Relaxed surfaces of Ti2O3 (Immm)

Miller indices refer to the conventional cell with roughly a = 3.0 Å, b = 9.2 Å, c = 4.0 Å. A slab's termination, or an adsorbate's site, needn't be the most stable one. Unless it was free, the lattice is the bulk crystal's, which may come from another functional.

A (270) slab with NH3 added as an adsorbate (3 H, 1 N, 96 O and 64 Ti atoms), relaxed in r2SCAN+U with the first 40 atoms held:
164
Lattice="7.6704 0 0 0 26.5741 0 0 0 21.7259" pbc="T T F"
O 5.769 4.209 6.027
O 1.893 4.37 6.012
O 0.016 10.858 6.031
O 3.808 11.01 6.013
O 1.938 17.496 6.037
O 5.727 17.654 6.016
O 3.852 24.137 6.035
O 7.649 24.296 6.015
O 0.01 1.768 6.349
Ti 1.919 6.472 6.318
Ti 5.755 6.478 6.3
O 1.926 8.414 6.349
Ti 0.004 13.121 6.305
Ti 3.838 13.115 6.315
Ti 1.925 19.766 6.305
Ti 5.759 19.751 6.323
Ti 0.003 26.401 6.313
Ti 3.841 26.409 6.305
O 3.759 1.863 6.382
Ti 0.012 3.861 6.413
Ti 3.89 3.87 6.415
O 5.675 8.507 6.376
Ti 1.932 10.505 6.416
Ti 5.808 10.51 6.417
O 3.851 15.055 6.351
O 7.58 15.151 6.383
Ti 0.064 17.147 6.424
Ti 3.853 17.147 6.419
O 5.768 21.696 6.354
O 1.841 21.792 6.387
Ti 1.974 23.8 6.423
Ti 5.769 23.787 6.416
O 3.884 6.043 6.463
O 7.615 6.048 6.464
O 1.861 12.69 6.467
O 5.803 12.68 6.472
O 0.054 19.324 6.475
O 3.784 19.334 6.47
O 1.97 25.97 6.471
O 5.698 25.972 6.467
O 1.907 6.356 8.34
O 3.829 12.992 8.34
O 5.75 19.637 8.344
O 7.665 26.281 8.338
Ti 0.002 1.879 8.383
Ti 3.834 1.887 8.375
O 5.751 6.348 8.353
Ti 1.917 8.525 8.382
Ti 5.748 8.53 8.37
O 7.668 12.994 8.362
Ti 0.009 15.176 8.376
Ti 3.839 15.169 8.386
O 1.92 19.631 8.361
Ti 1.924 21.819 8.378
Ti 5.766 21.811 8.389
O 3.836 26.282 8.363
O 0.007 3.951 8.473
O 3.847 3.966 8.481
O 1.912 10.594 8.478
O 5.736 10.607 8.482
O 3.847 17.236 8.48
O 7.64 17.247 8.486
O 1.934 23.892 8.489
O 5.761 23.88 8.472
Ti 3.831 6.02 8.637
Ti 7.655 6.018 8.64
Ti 1.911 12.66 8.646
Ti 5.76 12.665 8.639
Ti 0.012 19.306 8.647
Ti 3.835 19.308 8.646
Ti 1.919 25.945 8.644
Ti 5.74 25.943 8.643
O 1.907 1.51 8.705
O 5.753 1.51 8.709
O 3.821 8.157 8.703
O 7.666 8.157 8.706
O 1.921 14.8 8.699
O 5.746 14.793 8.715
O 0 21.443 8.711
O 3.84 21.439 8.715
O 3.841 1.859 10.527
O 7.667 1.858 10.523
O 1.911 8.494 10.52
O 5.756 8.501 10.52
O 3.837 15.143 10.524
O 7.668 15.143 10.526
O 1.925 21.771 10.538
O 5.747 21.787 10.517
Ti 0.008 3.992 10.583
Ti 3.831 3.992 10.584
Ti 1.925 10.629 10.588
Ti 5.749 10.638 10.581
Ti 0.012 17.28 10.586
Ti 3.831 17.281 10.587
Ti 1.898 23.916 10.601
Ti 5.779 23.919 10.593
O 3.82 6.049 10.741
O 7.65 6.06 10.75
O 1.909 12.686 10.749
O 7.629 19.327 10.749
Ti 5.748 1.485 10.846
Ti 7.66 8.127 10.843
O 5.743 12.705 10.754
Ti 5.761 14.776 10.845
O 3.847 19.347 10.758
O 1.907 25.979 10.75
O 5.734 25.994 10.754
Ti 1.917 1.478 10.853
O 1.912 3.665 10.863
O 5.754 3.661 10.889
Ti 3.832 8.123 10.853
O 3.832 10.308 10.871
O 7.669 10.299 10.884
Ti 1.922 14.763 10.858
O 1.919 16.944 10.867
O 5.745 16.95 10.896
Ti 0.011 21.41 10.863
Ti 3.844 21.422 10.853
O 3.834 23.589 10.886
O 7.667 23.586 10.869
O 5.794 23.916 12.739
O 0.049 3.967 12.76
O 3.778 3.973 12.758
Ti 3.772 6.14 12.806
Ti 7.649 6.147 12.811
O 3.914 8.146 12.847
O 1.972 10.592 12.771
O 5.705 10.621 12.753
Ti 1.961 12.777 12.815
Ti 5.756 12.79 12.812
O 1.854 14.79 12.85
O 0.054 17.254 12.762
O 3.781 17.255 12.763
Ti 0.057 19.423 12.806
Ti 3.853 19.436 12.816
O 7.57 21.417 12.847
O 1.855 23.892 12.769
Ti 1.853 26.072 12.812
Ti 5.738 26.081 12.81
O 1.989 1.506 12.851
O 5.732 1.601 12.882
Ti 1.907 3.527 12.918
Ti 5.744 3.54 12.913
O 7.651 8.24 12.877
Ti 3.837 10.172 12.924
Ti 7.665 10.179 12.906
O 5.766 14.882 12.881
Ti 1.924 16.815 12.927
Ti 5.757 16.823 12.917
O 3.854 21.533 12.895
Ti 3.831 23.483 12.9
Ti 7.658 23.465 13.015
O 5.771 5.646 13.217
O 1.894 5.802 13.196
O 7.653 12.285 13.218
O 3.846 12.443 13.202
O 5.726 18.927 13.241
O 1.936 19.092 13.214
O 3.847 25.575 13.234
O 7.647 25.755 13.219
N 7.63 23.059 15.223
H 0.777 22.495 15.433
H 6.827 22.456 15.365
H 7.586 23.823 15.886

A (270) slab (96 O and 64 Ti atoms), relaxed in r2SCAN+U with the first 40 atoms held:
160
Lattice="7.6704 0 0 0 26.5741 0 0 0 21.7259" pbc="T T F"
O 5.769 4.209 6.027
O 1.893 4.37 6.012
O 0.016 10.858 6.031
O 3.808 11.01 6.013
O 1.938 17.496 6.037
O 5.727 17.654 6.016
O 3.852 24.137 6.035
O 7.649 24.296 6.015
O 0.01 1.768 6.349
Ti 1.919 6.472 6.318
Ti 5.755 6.478 6.3
O 1.926 8.414 6.349
Ti 0.004 13.121 6.305
Ti 3.838 13.115 6.315
Ti 1.925 19.766 6.305
Ti 5.759 19.751 6.323
Ti 0.003 26.401 6.313
Ti 3.841 26.409 6.305
O 3.759 1.863 6.382
Ti 0.012 3.861 6.413
Ti 3.89 3.87 6.415
O 5.675 8.507 6.376
Ti 1.932 10.505 6.416
Ti 5.808 10.51 6.417
O 3.851 15.055 6.351
O 7.58 15.151 6.383
Ti 0.064 17.147 6.424
Ti 3.853 17.147 6.419
O 5.768 21.696 6.354
O 1.841 21.792 6.387
Ti 1.974 23.8 6.423
Ti 5.769 23.787 6.416
O 3.884 6.043 6.463
O 7.615 6.048 6.464
O 1.861 12.69 6.467
O 5.803 12.68 6.472
O 0.054 19.324 6.475
O 3.784 19.334 6.47
O 1.97 25.97 6.471
O 5.698 25.972 6.467
O 1.907 6.355 8.34
O 3.829 12.992 8.34
O 5.75 19.638 8.344
O 7.665 26.281 8.338
Ti 0.002 1.881 8.383
Ti 3.833 1.888 8.375
O 5.751 6.346 8.353
Ti 1.917 8.525 8.382
Ti 5.748 8.53 8.371
O 7.668 12.994 8.362
Ti 0.009 15.176 8.377
Ti 3.84 15.168 8.386
O 1.919 19.633 8.361
Ti 1.923 21.817 8.377
Ti 5.765 21.809 8.387
O 3.836 26.279 8.363
O 0.008 3.95 8.474
O 3.847 3.965 8.482
O 1.91 10.594 8.479
O 5.736 10.606 8.482
O 3.846 17.237 8.48
O 7.644 17.248 8.486
O 1.928 23.893 8.491
O 5.766 23.88 8.476
Ti 3.831 6.021 8.638
Ti 7.655 6.018 8.641
Ti 1.911 12.659 8.647
Ti 5.76 12.664 8.639
Ti 0.011 19.305 8.648
Ti 3.834 19.305 8.645
Ti 1.919 25.949 8.643
Ti 5.74 25.946 8.643
O 1.907 1.509 8.702
O 5.752 1.509 8.707
O 3.821 8.156 8.702
O 7.666 8.156 8.706
O 1.921 14.8 8.698
O 5.746 14.793 8.714
O 3.84 21.441 8.712
O 7.67 21.443 8.712
O 3.841 1.856 10.526
O 7.667 1.856 10.521
O 1.911 8.493 10.52
O 5.756 8.5 10.52
O 3.837 15.142 10.523
O 7.667 15.144 10.525
O 1.924 21.776 10.537
O 5.749 21.789 10.517
Ti 0.008 3.991 10.584
Ti 3.83 3.99 10.586
Ti 1.925 10.629 10.59
Ti 5.749 10.637 10.582
Ti 0.011 17.281 10.588
Ti 3.83 17.278 10.589
Ti 1.916 23.918 10.593
Ti 5.763 23.921 10.588
O 3.82 6.046 10.741
O 7.65 6.058 10.75
O 1.909 12.685 10.748
O 1.9 25.973 10.748
Ti 5.747 1.485 10.845
Ti 7.66 8.127 10.843
O 5.744 12.705 10.753
Ti 5.762 14.775 10.844
O 3.846 19.345 10.755
O 7.628 19.332 10.751
Ti 3.843 21.414 10.849
O 5.738 25.991 10.752
Ti 1.916 1.476 10.853
O 1.912 3.66 10.865
O 5.754 3.658 10.89
Ti 3.832 8.122 10.853
O 3.833 10.306 10.872
O 7.669 10.298 10.884
Ti 1.922 14.762 10.859
O 1.918 16.94 10.869
O 5.745 16.95 10.895
Ti 0.009 21.409 10.862
O 3.835 23.585 10.889
O 7.667 23.593 10.877
O 1.988 1.503 12.845
O 0.049 3.965 12.759
O 3.779 3.97 12.759
Ti 3.774 6.141 12.807
Ti 7.65 6.148 12.812
O 3.914 8.145 12.845
O 1.973 10.594 12.771
O 5.706 10.62 12.753
Ti 1.965 12.783 12.815
Ti 5.76 12.79 12.812
O 1.848 14.792 12.846
O 0.049 17.257 12.763
O 3.779 17.256 12.764
Ti 0.044 19.428 12.817
Ti 3.848 19.437 12.817
O 1.857 23.886 12.78
O 5.794 23.905 12.751
Ti 1.857 26.072 12.815
Ti 5.735 26.077 12.812
O 5.737 1.597 12.879
Ti 1.908 3.53 12.923
Ti 5.745 3.538 12.915
O 7.652 8.24 12.876
Ti 3.838 10.174 12.926
Ti 7.666 10.181 12.907
O 5.765 14.882 12.88
Ti 1.92 16.824 12.93
Ti 5.754 16.822 12.917
O 7.586 21.436 12.854
O 3.853 21.527 12.882
Ti 3.834 23.47 12.911
Ti 7.665 23.461 12.931
O 5.772 5.644 13.214
O 1.895 5.798 13.195
O 7.653 12.285 13.215
O 3.848 12.443 13.2
O 5.728 18.931 13.226
O 1.93 19.09 13.197
O 3.849 25.573 13.215
O 7.65 25.73 13.2
